Relaxed structures from a DFT study of an N vacancy near the interface of Si2N2O on Si(001)

They can include metastable forms and reference structures, such as a clean host or a free molecule. Learned potentials proposed many of the starting structures, and made any amorphous part.

A periodic cell (H8N49O25Si161, charge -1), relaxed in r2SCAN:
243
Lattice="11.5491 0 0 0 11.5491 0 -0.0578 0.2343 28.0609" pbc="T T T"
O 7.085 7.516 0.014
O 4.365 7.831 0.019
N 11.318 0.208 0.21
N 3.518 3.301 0.389
Si 9.53 3.972 0.741
Si 6.548 11.514 0.706
Si 1.375 0.371 0.926
Si 5.732 7.668 0.944
Si 10.18 7.896 0.939
Si 9.693 0.109 1.041
Si 5.107 3.715 0.95
Si 2.112 4.088 1.131
Si 1.034 7.923 1.051
Si 5.823 1.836 2.142
Si 9.597 5.942 2.118
Si 5.939 9.683 2.144
Si 1.843 9.881 2.116
Si 5.575 5.717 2.243
Si 9.547 2.108 2.262
Si 1.919 6.045 2.346
Si 9.7 9.7 2.339
Si 1.674 2.147 2.407
Si 3.865 9.788 3.411
Si 3.797 1.94 3.502
Si 7.636 5.818 3.484
Si 7.642 2.021 3.61
Si 11.461 5.816 3.598
Si 7.745 9.669 3.635
Si 3.794 5.937 3.717
Si 0.041 9.817 3.674
Si 11.373 2.085 3.76
Si 3.81 0.076 4.913
Si 3.818 3.897 4.897
Si 7.663 3.955 4.931
Si 7.665 7.723 4.934
Si 11.518 7.799 4.92
Si 3.85 7.912 4.933
Si 7.678 0.08 4.952
Si 11.501 0.136 5.059
Si 11.483 3.989 5.062
Si 1.916 0.105 6.329
Si 5.737 0.099 6.285
Si 1.919 3.907 6.299
Si 5.731 3.953 6.272
Si 1.904 7.807 6.283
Si 5.753 7.82 6.317
Si 9.595 7.771 6.309
Si 9.565 0.085 6.366
Si 9.546 3.957 6.352
Si 5.747 2.036 7.64
Si 1.933 5.849 7.623
Si 1.923 2.021 7.684
Si 9.571 2.026 7.692
Si 5.725 5.86 7.653
Si 9.58 5.862 7.701
Si 1.893 9.717 7.667
Si 5.754 9.746 7.673
Si 9.571 9.698 7.694
Si 3.841 2.045 9.022
Si 7.648 2.028 9.033
Si 11.524 2.018 9.012
Si 0.006 5.817 8.991
Si 3.814 5.835 9.027
Si 7.644 5.85 9.037
Si 3.823 9.732 9.029
Si 11.525 9.705 9.027
Si 7.652 9.737 9.061
Si 0.004 7.737 10.33
Si 3.824 7.772 10.341
Si -0.019 0.106 10.367
Si 3.835 0.14 10.376
Si 7.656 0.132 10.413
Si -0.007 3.916 10.407
Si 3.814 3.926 10.433
Si 7.656 3.921 10.425
Si 7.641 7.78 10.366
Si 9.613 7.738 11.641
Si 9.614 0.11 11.723
Si 1.911 0.176 11.725
Si 5.719 7.739 11.716
Si 1.917 7.77 11.701
Si 5.726 0.136 11.777
Si 1.891 3.91 11.823
Si 5.732 3.896 11.801
Si 9.611 3.903 11.766
Si 9.626 9.665 12.948
Si 5.695 9.689 12.993
Si 1.907 9.755 12.953
Si 5.747 5.827 13.119
Si 1.925 5.88 13.119
Si 9.578 5.866 13.06
Si 9.66 1.983 13.167
Si 1.892 2.004 13.262
Si 5.721 2.018 13.253
Si 7.67 9.553 14.205
Si 3.77 9.712 14.34
Si 0.003 9.834 14.275
Si 11.497 5.99 14.39
Si 7.74 1.933 14.511
Si 3.854 5.802 14.512
Si 7.68 5.777 14.464
Si 3.794 1.989 14.706
Si 11.515 2.04 14.68
Si 7.664 11.375 15.599
Si 3.777 7.81 15.706
Si 7.606 7.751 15.717
Si -0.013 8 15.652
Si 0.004 4.177 15.839
Si 7.832 3.876 15.879
Si 3.803 11.452 15.917
Si 11.445 11.503 15.933
Si 3.821 3.997 16.086
Si 9.566 8.221 16.883
Si 5.851 10.687 16.898
Si 5.656 8.166 17.036
Si 1.858 7.862 17.065
Si 5.922 3.635 17.206
Si 9.381 11.123 17.158
Si 9.736 4.408 17.303
Si 1.804 4.606 17.311
Si 1.828 11.11 17.254
O 9.312 0.992 18.024
N 1.669 6.276 17.986
N 1.901 9.453 17.961
N 9.12 9.588 18.029
N 6.106 2.174 18.259
H 10.07 3.348 18.276
Si 9.753 6.573 18.429
O 5.315 7.214 18.373
O 1.512 3.45 18.469
N 1.906 0.608 18.644
N 6.39 4.664 18.58
Si 6.154 0.481 18.734
N 8.252 7.163 19.055
Si 5.516 5.912 19.342
Si 1.735 2.171 19.432
Si 8.313 8.854 19.448
Si 8.874 1.432 19.51
Si 6.691 3.245 19.491
Si 1.085 6.533 19.626
N 10.998 7.033 19.617
N 4.849 11.186 19.609
Si 1.63 9.461 19.663
Si 3.297 0.285 19.751
N 4.117 5.018 19.837
N 7.496 0.479 19.89
H 7.887 6.678 19.869
O 6.84 9.403 19.898
N 3.384 1.987 19.964
N 8.285 2.999 19.978
O 0.053 9.65 19.999
N 2.087 7.891 20.233
O 10.143 1.132 20.473
Si 4.147 3.341 20.628
N 1.325 5.26 20.694
O 6.264 6.406 20.748
Si 10.831 8.39 20.691
Si 5.539 10.004 20.732
N 2.487 10.591 20.67
O 5.744 3.098 20.825
N 9.223 8.797 20.917
N 0.83 2.46 20.956
Si 3.006 5.387 21.054
N 4.777 8.554 21.319
Si 7.491 0.339 21.61
Si 10.882 2.019 21.623
Si 3.134 8.07 21.619
Si 8.468 3.25 21.698
O 10.081 3.448 21.824
Si 1.344 3.901 21.789
N 3.07 3.855 21.811
Si 5.932 7.394 22.021
N 6.027 11.121 21.997
H 7.732 4.433 22.118
O -0.043 8.172 22.152
N 3.168 6.513 22.26
N 8.707 10.971 22.338
Si 2.429 10.63 22.378
N 8.059 1.763 22.51
Si 8.668 9.287 22.463
N 7.178 8.417 22.694
O 3.612 11.602 22.802
N 2.63 9.054 22.899
O 1.15 11.217 23.127
Si 5.132 0.286 23.248
N 10.814 1.339 23.23
N 5.436 6.294 23.338
Si 9.156 0.689 23.428
N 5.132 2.01 23.361
H 6.024 2.489 23.397
N 0.829 4.332 23.433
Si 11.066 8.114 23.712
H 6.872 8.573 23.655
Si 3.801 5.961 23.763
O 7.958 6.013 23.851
N 9.694 9.137 23.9
Si 0.864 1.015 23.98
N 2.197 2.147 23.962
N 10.51 6.54 23.989
Si 3.879 2.623 24.312
N 3.51 4.373 24.418
Si 11.368 5.179 24.474
Si 2.478 8.552 24.517
Si 6.519 5.953 24.572
Si 1.902 3.725 24.66
O 3.255 7.117 24.8
N 0.82 8.292 24.805
Si 9.192 5.923 24.854
N 5.446 11.367 24.851
N 8.522 11.576 24.922
N 9.933 4.371 25.049
H 5.601 10.413 25.142
O 6.543 4.484 25.257
Si 9.188 10.031 25.292
H 3.061 9.548 25.426
O 0.659 0.612 25.537
O 6.358 7.174 25.646
N 0.744 5.658 25.893
N 4.133 2.093 25.971
Si 5.441 1.003 26.097
O 8.04 9.183 26.084
N 6.888 1.978 26.153
N 9.847 1.736 26.321
N 1.649 3.303 26.324
O 8.764 6.629 26.262
Si 0.576 7.367 26.25
O 10.395 10.476 26.293
Si 8.288 1.005 26.392
Si 9.823 3.439 26.478
Si 11.003 0.441 26.584
Si 6.911 3.643 26.627
Si 7.584 7.713 26.577
H 10.761 7.647 26.672
Si 2.936 2.454 27.157
Si 0.844 4.522 27.247
N 8.415 3.875 27.376
N 1.656 7.801 27.504
O 5.454 11.696 27.487
O 5.824 4.24 27.624
N 10.838 4.034 27.718
O 2.379 1.039 27.789
Si 3.12 6.909 27.906
N 8.149 0.316 28.025

A periodic cell (H8N49O25Si161, charge -1), relaxed in r2SCAN:
243
Lattice="11.5491 0 0 0 11.5491 0 -0.0578 0.2343 28.0609" pbc="T T T"
O 7.376 7.487 0.134
N 11.353 0.215 0.165
N 3.509 3.308 0.392
Si 9.491 3.928 0.715
Si 6.563 11.471 0.672
Si 1.438 0.201 0.84
Si 1.266 7.505 0.824
Si 5.104 3.697 0.949
Si 5.911 7.66 0.9
Si 9.735 0.065 0.998
Si 10.425 7.772 0.998
Si 2.058 3.915 1.187
Si 2.271 9.586 1.427
Si 5.823 1.795 2.107
Si 9.581 5.856 2.104
Si 6.04 9.65 2.135
Si 9.549 2.049 2.232
Si 5.577 5.717 2.194
Si 9.868 9.668 2.308
Si 1.672 1.936 2.413
Si 1.87 5.87 2.396
Si 3.892 9.704 3.249
Si 3.807 1.879 3.479
Si 7.617 5.797 3.471
Si 7.642 1.97 3.581
Si 11.428 5.764 3.634
Si 7.865 9.614 3.576
Si 0.295 9.726 3.551
Si 3.802 5.903 3.682
Si 11.361 1.984 3.751
Si 3.776 11.523 4.822
Si 3.814 3.852 4.859
Si 7.66 3.912 4.901
Si 7.677 7.701 4.917
Si 11.503 7.798 4.897
Si 3.828 7.892 4.868
Si 7.705 11.566 4.915
Si 11.459 3.908 5.043
Si 11.476 11.543 4.995
Si 5.723 3.911 6.241
Si 1.895 7.774 6.249
Si 5.72 11.57 6.207
Si 1.893 0.053 6.27
Si 1.911 3.878 6.267
Si 9.53 3.907 6.343
Si 9.597 7.728 6.301
Si 5.736 7.796 6.266
Si 9.571 11.585 6.348
Si 1.906 1.974 7.64
Si 5.73 1.973 7.584
Si 1.925 5.82 7.599
Si 5.714 5.832 7.614
Si 1.882 9.686 7.64
Si 5.74 9.708 7.647
Si 9.561 1.977 7.68
Si 9.572 5.821 7.688
Si 9.558 9.659 7.685
Si 3.828 2.01 8.986
Si 7.624 1.99 9.005
Si 11.517 1.991 8.996
Si -0.002 5.791 8.977
Si 3.807 5.81 9.003
Si 7.627 5.822 9.015
Si 3.81 9.707 9.01
Si 7.635 9.709 9.045
Si 11.517 9.682 9.015
Si -0.008 7.715 10.318
Si 3.812 7.748 10.326
Si 3.82 0.117 10.364
Si 7.638 0.107 10.403
Si -0.018 3.893 10.396
Si 3.804 3.897 10.409
Si 7.632 3.892 10.404
Si 7.625 7.754 10.351
Si 11.518 11.634 10.364
Si 9.596 7.728 11.629
Si 9.595 0.104 11.723
Si 1.899 0.161 11.727
Si 5.705 7.722 11.707
Si 1.905 7.757 11.692
Si 5.71 0.124 11.774
Si 1.882 3.898 11.814
Si 5.715 3.881 11.794
Si 9.59 3.891 11.752
Si 9.608 9.655 12.946
Si 1.893 9.739 12.96
Si 5.684 9.673 12.989
Si 5.731 5.816 13.12
Si 1.911 5.874 13.117
Si 9.557 5.86 13.052
Si 9.638 1.984 13.174
Si 1.879 1.999 13.265
Si 5.707 2.011 13.258
Si 7.655 9.547 14.213
Si 3.764 9.703 14.345
Si -0.017 9.83 14.282
Si 11.476 5.998 14.385
Si 7.72 1.944 14.534
Si 3.839 5.812 14.519
Si 7.665 5.784 14.473
Si 3.78 1.997 14.715
Si 11.499 2.05 14.689
Si 7.651 11.373 15.604
Si 3.769 7.815 15.734
Si 7.586 7.755 15.744
Si 11.509 8.003 15.67
Si -0.012 4.203 15.85
Si 7.811 3.899 15.91
Si 3.792 11.453 15.912
Si 11.425 11.505 15.941
Si 3.8 4.018 16.098
Si 9.543 8.225 16.925
Si 5.838 10.707 16.911
Si 1.839 7.887 17.083
Si 5.642 8.188 17.082
Si 5.893 3.695 17.244
Si 9.358 11.126 17.18
Si 9.728 4.43 17.33
Si 1.787 4.663 17.326
Si 1.818 11.131 17.252
O 9.286 1.014 18.016
N 1.675 6.324 18.028
N 1.883 9.473 17.975
N 9.091 9.597 18.068
N 6.086 2.215 18.272
H 10.071 3.355 18.285
O 1.473 3.522 18.483
Si 9.757 6.59 18.487
O 5.324 7.286 18.459
N 1.93 0.686 18.596
N 6.319 4.717 18.643
Si 6.153 0.517 18.74
N 8.249 7.163 19.125
Si 1.722 2.229 19.417
Si 8.853 1.472 19.501
Si 6.647 3.281 19.517
Si 5.507 5.996 19.455
Si 8.295 8.862 19.504
N 4.85 11.238 19.617
Si 3.307 0.369 19.717
Si 1.113 6.573 19.686
N 11.013 7.055 19.661
Si 1.629 9.489 19.679
N 7.497 0.498 19.89
N 3.368 2.08 19.96
N 8.246 3.032 19.978
N 4.11 5.143 19.995
H 7.92 6.691 19.964
O 6.819 9.416 19.957
O 0.05 9.676 20.028
N 2.091 7.949 20.324
O 10.128 1.185 20.458
N 2.487 10.663 20.607
Si 4.122 3.427 20.677
Si 10.842 8.415 20.738
N 1.353 5.315 20.764
Si 5.511 10.046 20.766
N 0.814 2.5 20.937
O 5.714 3.13 20.853
O 6.238 6.492 20.887
N 9.223 8.797 20.968
Si 3.005 5.49 21.241
N 4.722 8.63 21.428
Si 7.492 0.358 21.612
Si 10.852 2.09 21.604
Si 8.433 3.282 21.696
O 10.043 3.516 21.788
Si 1.353 3.91 21.791
Si 3.066 8.176 21.784
N 3.074 3.903 21.901
N 6.016 11.177 22.005
H 7.694 4.458 22.133
Si 5.868 7.488 22.16
O -0.012 8.215 22.196
Si 2.417 10.823 22.286
N 8.711 10.993 22.353
N 8.04 1.789 22.504
N 3.042 6.631 22.473
Si 8.684 9.307 22.509
O 3.596 0.272 22.656
N 7.159 8.495 22.783
O 1.085 11.45 22.899
N 2.627 9.308 22.99
Si 5.102 0.396 23.21
N 10.753 1.448 23.227
Si 9.142 0.733 23.425
N 5.128 2.106 23.403
N 0.787 4.274 23.394
H 6.011 2.59 23.5
N 5.286 6.484 23.56
H 6.823 8.777 23.706
Si 11.125 8.089 23.767
Si 0.821 1.139 23.919
O 7.886 6.064 23.898
N 10.51 6.529 23.946
N 9.754 9.146 23.931
N 2.167 2.214 24.003
Si 3.617 6.076 24.043
Si 3.826 2.681 24.335
Si 11.308 5.122 24.372
N 3.455 4.405 24.525
Si 6.46 5.986 24.662
Si 2.223 9.349 24.65
Si 1.827 3.806 24.771
Si 9.183 5.963 24.823
N 0.946 8.186 24.826
N 5.35 11.393 24.8
N 8.524 11.583 24.92
N 9.878 4.382 25.006
H 1.902 10.703 25.02
H 5.363 10.418 25.066
O 6.496 4.465 25.235
Si 9.203 10.045 25.298
O 0.573 0.695 25.458
N 0.885 5.423 25.725
Si 1.822 6.913 25.691
O 3.421 8.999 25.735
O 6.425 7.094 25.847
N 4.141 2.115 25.983
Si 5.415 0.992 26.073
N 6.869 1.96 26.15
O 8.059 9.194 26.099
O 8.921 6.702 26.245
N 9.81 1.763 26.334
O 10.409 10.496 26.296
Si 8.271 0.999 26.388
N 1.618 3.184 26.4
Si 9.766 3.464 26.436
Si 10.984 0.485 26.553
Si 6.863 3.628 26.605
Si 7.697 7.709 26.634
Si 2.952 2.42 27.17
Si 0.826 4.42 27.277
N 2.042 7.492 27.327
N 8.368 3.897 27.351
Si 3.284 8.764 27.406
O 5.474 11.643 27.444
O 5.785 4.228 27.606
N 10.779 4.084 27.665
H 9.94 8.2 27.663
O 2.456 0.982 27.771
O 4.721 8.083 27.805
N 8.166 0.283 28.008

A periodic cell (H8N49O25Si161, charge -1), relaxed in r2SCAN:
243
Lattice="11.5491 0 0 0 11.5491 0 -0.0578 0.2343 28.0609" pbc="T T T"
O 7.264 7.494 0.081
N 11.346 0.206 0.211
N 3.519 3.317 0.381
Si 9.517 3.974 0.683
Si 6.544 11.457 0.683
Si 5.777 7.569 0.827
Si 5.116 3.681 0.949
Si 9.71 0.122 1.017
Si 1.389 0.33 0.972
Si 2.106 4.089 1.121
Si 10.429 7.895 1.082
Si 1.305 8.086 1.083
Si 5.811 1.792 2.124
Si 9.6 5.918 2.087
Si 5.886 9.613 2.077
Si 9.536 2.119 2.232
Si 5.58 5.696 2.217
Si 1.923 6.09 2.301
Si 9.699 9.738 2.341
Si 1.656 2.158 2.405
Si 1.796 9.953 2.353
Si 3.789 1.945 3.493
Si 7.633 5.822 3.462
Si 3.881 9.8 3.461
Si 7.63 2.014 3.585
Si 11.483 5.832 3.571
Si 7.7 9.643 3.584
Si 3.792 5.952 3.682
Si 11.35 2.1 3.75
Si 11.519 9.848 3.797
Si 3.814 0.097 4.928
Si 7.659 0.065 4.923
Si 3.815 3.912 4.872
Si 7.657 3.953 4.908
Si 7.657 7.721 4.923
Si 3.85 7.905 4.938
Si 11.466 4.011 5.043
Si 11.499 7.791 4.954
Si 11.441 0.186 5.112
Si 1.899 0.113 6.324
Si 5.737 0.116 6.287
Si 1.912 3.921 6.275
Si 5.725 3.963 6.254
Si 9.531 3.969 6.34
Si 1.904 7.806 6.287
Si 5.751 7.818 6.316
Si 9.572 7.766 6.32
Si 9.51 0.107 6.392
Si 5.744 2.054 7.636
Si 1.924 5.848 7.622
Si 5.721 5.86 7.65
Si 1.905 2.034 7.671
Si 9.543 2.05 7.702
Si 9.561 5.86 7.708
Si 1.882 9.724 7.663
Si 9.557 9.703 7.696
Si 5.748 9.752 7.665
Si 11.51 2.025 9.007
Si 3.829 2.054 9.01
Si 7.629 2.053 9.045
Si -0.005 5.817 8.987
Si 3.808 5.835 9.023
Si 7.629 5.849 9.043
Si 3.817 9.737 9.021
Si 11.515 9.71 9.025
Si 7.639 9.743 9.061
Si -0.005 7.738 10.324
Si 3.817 7.775 10.333
Si 3.827 0.146 10.367
Si 7.647 0.143 10.408
Si 11.523 0.112 10.364
Si -0.018 3.919 10.407
Si 3.806 3.928 10.432
Si 7.641 3.933 10.441
Si 7.63 7.784 10.361
Si 9.602 7.741 11.631
Si 9.604 0.118 11.72
Si 1.906 0.177 11.723
Si 5.712 7.74 11.71
Si 1.911 7.771 11.694
Si 5.719 0.144 11.772
Si 1.883 3.913 11.822
Si 5.719 3.9 11.81
Si 9.6 3.908 11.768
Si 9.616 9.667 12.937
Si 1.904 9.754 12.95
Si 5.695 9.691 12.982
Si 5.739 5.833 13.121
Si 1.92 5.884 13.117
Si 9.567 5.873 13.053
Si 9.652 1.988 13.168
Si 1.889 2.006 13.262
Si 5.717 2.019 13.258
Si 7.667 9.553 14.202
Si 3.776 9.706 14.329
Si -0.009 9.831 14.263
Si 11.485 5.995 14.377
Si 7.736 1.936 14.52
Si 3.851 5.807 14.514
Si 7.674 5.783 14.465
Si 3.792 1.992 14.708
Si 11.509 2.043 14.676
Si -0.03 7.999 15.644
Si 7.665 11.37 15.6
Si 3.782 7.813 15.711
Si 7.601 7.756 15.723
Si 0.002 4.187 15.827
Si 7.833 3.886 15.883
Si 3.806 11.445 15.9
Si 11.432 11.498 15.918
Si 3.828 4.004 16.089
Si 9.559 8.215 16.899
Si 5.852 10.689 16.897
Si 1.847 7.866 17.045
Si 5.658 8.171 17.054
Si 5.931 3.655 17.222
Si 1.823 11.105 17.214
Si 9.379 11.11 17.168
Si 9.742 4.41 17.303
Si 1.805 4.628 17.293
N 1.876 9.451 17.932
O 9.319 0.988 18.017
N 1.677 6.295 17.971
N 9.117 9.579 18.049
N 6.126 2.179 18.254
H 10.073 3.336 18.261
O 1.493 3.471 18.435
Si 9.761 6.566 18.445
O 5.343 7.234 18.405
N 1.93 0.641 18.562
N 6.398 4.677 18.605
Si 6.178 0.483 18.731
N 8.259 7.143 19.084
Si 1.735 2.181 19.376
Si 5.536 5.936 19.386
Si 8.882 1.424 19.506
Si 6.697 3.245 19.496
Si 8.319 8.837 19.48
Si 1.11 6.542 19.624
N 11.016 7.025 19.615
Si 1.625 9.461 19.636
N 4.871 11.2 19.597
Si 3.32 0.315 19.673
N 4.132 5.044 19.847
N 7.519 0.456 19.885
N 3.389 2.019 19.903
H 7.923 6.664 19.915
O 6.843 9.387 19.914
N 8.286 2.986 19.978
O 0.053 9.639 20.014
N 2.098 7.912 20.243
O 10.147 1.12 20.469
Si 4.153 3.359 20.605
N 2.494 10.626 20.564
N 1.357 5.257 20.668
Si 10.852 8.367 20.713
Si 5.539 10.005 20.736
O 5.744 3.088 20.821
O 6.244 6.424 20.824
N 0.83 2.447 20.895
N 9.236 8.755 20.948
Si 3.024 5.414 21.073
N 4.76 8.583 21.366
Si 7.515 0.302 21.609
Si 10.886 2.029 21.603
Si 8.461 3.225 21.699
Si 1.373 3.868 21.728
Si 3.104 8.117 21.678
O 10.072 3.452 21.795
N 3.094 3.859 21.805
N 6.039 11.117 21.989
H 7.721 4.401 22.135
Si 5.889 7.419 22.102
O -0.008 8.122 22.16
Si 2.424 10.75 22.248
N 3.153 6.547 22.279
N 8.726 10.931 22.358
N 8.063 1.732 22.501
Si 8.712 9.244 22.505
O 3.614 11.718 22.662
N 7.183 8.42 22.752
N 2.621 9.215 22.888
O 1.099 11.364 22.89
Si 5.121 0.302 23.211
N 10.78 1.381 23.227
N 0.811 4.205 23.326
Si 9.165 0.674 23.422
N 5.137 2.009 23.404
H 6.008 2.517 23.481
N 5.33 6.371 23.473
Si 11.176 8.008 23.748
H 6.822 8.707 23.664
Si 3.657 5.909 23.83
Si 0.833 1.04 23.926
O 7.925 5.997 23.903
N 10.526 6.465 23.945
N 9.806 9.091 23.928
N 2.167 2.126 23.991
Si 3.829 2.565 24.337
Si 11.322 5.04 24.31
N 3.494 4.281 24.452
Si 6.478 5.927 24.622
Si 2.291 9.223 24.567
Si 1.842 3.73 24.742
N 1.042 8.037 24.741
Si 9.21 5.91 24.845
N 5.38 11.315 24.806
N 8.559 11.536 24.923
N 9.906 4.32 24.999
H 1.996 10.569 25
H 5.297 10.349 25.098
O 6.497 4.421 25.233
Si 9.239 9.993 25.297
Si 2.047 6.688 25.393
O 0.594 0.589 25.469
O 3.577 8.789 25.503
N 0.961 5.296 25.621
O 6.423 7.07 25.775
N 4.132 2.026 26
Si 5.433 0.935 26.064
N 6.886 1.919 26.138
O 8.074 9.15 26.075
O 8.914 6.66 26.262
O 10.406 10.445 26.34
Si 8.29 0.957 26.386
N 9.84 1.709 26.355
N 1.639 3.102 26.402
Si 9.8 3.41 26.435
Si 11.014 0.418 26.584
Si 6.886 3.589 26.597
Si 7.675 7.676 26.602
Si 3.153 8.012 26.941
Si 2.959 2.354 27.205
Si 0.86 4.392 27.218
N 8.398 3.868 27.333
O 5.482 11.612 27.447
N 10.814 4.076 27.646
O 5.829 4.197 27.621
H 9.944 8.278 27.738
N 1.966 8.801 27.735
O 4.551 7.764 27.755
O 2.475 0.935 27.895
N 8.156 0.278 28.028

A periodic cell (H8N49O25Si161, charge +1), relaxed in r2SCAN:
243
Lattice="11.5491 0 0 0 11.5491 0 -0.0578 0.2343 28.0609" pbc="T T T"
O 7.216 7.526 0.06
N 11.326 0.226 0.182
N 3.525 3.309 0.374
Si 9.536 3.891 0.712
Si 6.546 11.527 0.69
Si 1.381 0.406 0.888
Si 5.116 3.712 0.936
Si 5.8 7.665 0.912
Si 9.706 0.143 0.978
Si 2.123 4.084 1.116
Si 1.392 7.903 1.063
Si 10.53 7.805 1.25
Si 5.824 1.835 2.13
Si 9.598 5.832 2.109
Si 5.946 9.685 2.109
Si 1.919 9.93 2.108
Si 5.591 5.72 2.211
Si 9.533 2.081 2.275
Si 9.696 9.728 2.271
Si 1.692 2.154 2.405
Si 1.982 6.011 2.391
Si 3.914 9.801 3.423
Si 3.813 1.94 3.497
Si 7.628 5.821 3.479
Si 7.629 2.01 3.611
Si 11.508 5.823 3.603
Si 7.743 9.641 3.6
Si 0.086 9.766 3.63
Si 11.379 2.073 3.739
Si 3.86 5.942 3.739
Si 3.829 0.083 4.913
Si 7.693 0.059 4.933
Si 3.839 3.891 4.894
Si 7.674 3.947 4.925
Si 7.683 7.718 4.929
Si -0.006 7.794 4.943
Si 3.875 7.923 4.938
Si 11.486 0.111 5.018
Si 11.469 3.972 5.053
Si 1.913 0.081 6.297
Si 5.754 0.085 6.279
Si 1.925 3.919 6.275
Si 5.745 3.952 6.272
Si 1.935 7.805 6.291
Si 5.773 7.822 6.32
Si 9.604 7.768 6.309
Si 9.569 0.068 6.353
Si 9.543 3.961 6.352
Si 1.905 2.012 7.649
Si 5.764 2.028 7.628
Si 1.94 5.843 7.623
Si 9.581 2.017 7.678
Si 5.737 5.859 7.651
Si 9.589 5.862 7.704
Si 1.899 9.716 7.667
Si 5.766 9.743 7.678
Si 9.58 9.693 7.695
Si 3.837 2.035 8.991
Si 7.658 2.024 9.025
Si 11.527 2.015 9.005
Si 0.013 5.816 8.991
Si 3.823 5.83 9.022
Si 7.65 5.851 9.039
Si -0.017 9.702 9.028
Si 3.831 9.729 9.027
Si 7.661 9.735 9.064
Si 0.007 7.735 10.33
Si 3.825 7.768 10.336
Si -0.016 0.105 10.364
Si 3.835 0.141 10.365
Si 7.663 0.132 10.411
Si -0.005 3.912 10.402
Si 3.813 3.913 10.417
Si 7.663 3.918 10.419
Si 7.645 7.779 10.368
Si 9.616 7.737 11.641
Si 9.617 0.113 11.723
Si 1.914 0.176 11.72
Si 5.719 7.737 11.712
Si 1.919 7.768 11.699
Si 5.727 0.14 11.768
Si 1.894 3.906 11.816
Si 5.731 3.888 11.789
Si 9.614 3.902 11.764
Si 9.626 9.666 12.946
Si 1.906 9.755 12.949
Si 5.691 9.691 12.986
Si 5.745 5.822 13.11
Si 1.924 5.877 13.114
Si 9.579 5.864 13.058
Si 5.721 2.017 13.25
Si 9.661 1.984 13.167
Si 1.892 2.004 13.259
Si 7.667 9.553 14.199
Si 3.768 9.714 14.337
Si 0.002 9.835 14.273
Si 11.497 5.989 14.387
Si 7.738 1.935 14.51
Si 3.853 5.802 14.506
Si 7.677 5.775 14.459
Si 3.793 1.991 14.703
Si 11.515 2.041 14.679
Si -0.018 8 15.649
Si 7.66 11.375 15.593
Si 3.773 7.811 15.702
Si 7.598 7.751 15.712
Si 0 4.178 15.838
Si 7.829 3.878 15.878
Si 3.797 11.454 15.914
Si 11.44 11.504 15.931
Si 3.816 4 16.081
Si 9.559 8.221 16.881
Si 5.846 10.689 16.891
Si 5.65 8.17 17.033
Si 1.852 7.864 17.061
Si 5.915 3.644 17.203
Si 9.374 11.123 17.156
Si 9.732 4.409 17.304
Si 1.799 4.609 17.309
Si 1.821 11.112 17.253
O 9.304 0.995 18.018
N 1.662 6.28 17.984
N 1.893 9.454 17.961
N 9.111 9.588 18.028
N 6.094 2.183 18.258
H 10.071 3.348 18.274
Si 9.745 6.574 18.43
O 5.307 7.227 18.378
O 1.51 3.457 18.473
N 1.898 0.608 18.648
N 6.378 4.673 18.581
Si 6.145 0.488 18.723
N 8.242 7.161 19.058
Si 5.506 5.923 19.342
Si 1.728 2.174 19.43
Si 8.303 8.853 19.443
Si 8.864 1.442 19.499
Si 6.678 3.254 19.489
Si 1.075 6.54 19.62
N 10.99 7.04 19.62
N 4.843 11.19 19.6
Si 3.291 0.288 19.748
Si 1.623 9.465 19.661
N 4.106 5.029 19.839
N 7.487 0.486 19.881
H 7.885 6.677 19.875
O 6.829 9.399 19.901
N 3.373 1.99 19.974
N 8.274 3.009 19.975
O 0.05 9.658 20.013
N 2.076 7.894 20.237
O 10.131 1.144 20.469
Si 4.136 3.35 20.623
N 1.316 5.275 20.699
Si 10.825 8.396 20.696
Si 5.527 10.009 20.721
N 2.492 10.587 20.673
O 5.733 3.108 20.828
O 6.241 6.417 20.761
N 9.214 8.795 20.918
N 0.821 2.472 20.96
Si 2.998 5.398 21.055
N 4.754 8.573 21.34
Si 7.48 0.348 21.596
Si 10.869 2.035 21.612
Si 3.113 8.076 21.622
Si 8.459 3.263 21.69
O 10.072 3.463 21.826
Si 1.333 3.918 21.779
N 3.059 3.864 21.813
Si 5.915 7.414 22.024
N 6.019 11.123 21.989
H 7.724 4.444 22.121
O 11.496 8.185 22.17
N 3.158 6.52 22.27
N 8.696 10.979 22.33
Si 8.651 9.296 22.45
Si 2.412 10.623 22.375
N 8.048 1.773 22.503
N 7.162 8.432 22.696
N 2.571 9.04 22.91
O 3.6 11.563 22.85
O 1.124 11.219 23.103
Si 5.128 0.269 23.245
N 10.803 1.355 23.225
H 6.025 2.478 23.321
Si 9.147 0.7 23.406
N 5.136 1.992 23.353
N 5.419 6.332 23.37
N 0.833 4.364 23.452
H 6.826 8.642 23.636
Si 11.04 8.13 23.719
Si 3.786 5.967 23.763
N 2.2 2.138 23.948
O 7.949 6.049 23.883
N 9.669 9.143 23.901
Si 0.851 1.017 23.951
N 10.506 6.554 23.994
Si 3.891 2.624 24.287
N 3.514 4.373 24.41
Si 11.37 5.207 24.491
Si 2.423 8.568 24.527
Si 1.911 3.703 24.622
Si 6.505 5.957 24.584
O 3.199 7.116 24.825
Si 9.195 5.941 24.861
N 0.754 8.326 24.881
N 5.451 11.36 24.853
N 8.516 11.58 24.908
N 9.933 4.387 25.05
O 6.544 4.478 25.246
H 5.556 10.404 25.159
Si 9.169 10.041 25.279
H 3.029 9.555 25.432
O 0.657 0.607 25.514
O 6.356 7.136 25.715
N 4.138 2.106 25.953
N 0.652 5.723 25.972
Si 5.436 1.004 26.081
N 6.885 1.976 26.149
O 8.038 9.196 26.106
N 9.841 1.731 26.304
N 1.653 3.348 26.299
O 8.829 6.683 26.279
Si 0.595 7.41 26.338
O 10.373 10.472 26.306
Si 8.281 1.004 26.363
Si 11 0.441 26.549
Si 9.825 3.43 26.45
Si 6.908 3.637 26.61
Si 7.6 7.716 26.577
Si 2.943 2.483 27.123
H 10.861 7.777 27.082
Si 0.829 4.523 27.251
N 8.419 3.87 27.363
Si 3.348 6.873 27.5
N 1.818 7.793 27.477
O 5.446 11.708 27.482
O 5.838 4.243 27.618
N 10.845 3.972 27.718
O 2.372 1.07 27.753
N 8.153 0.322 28.011
O 4.434 8.046 27.965
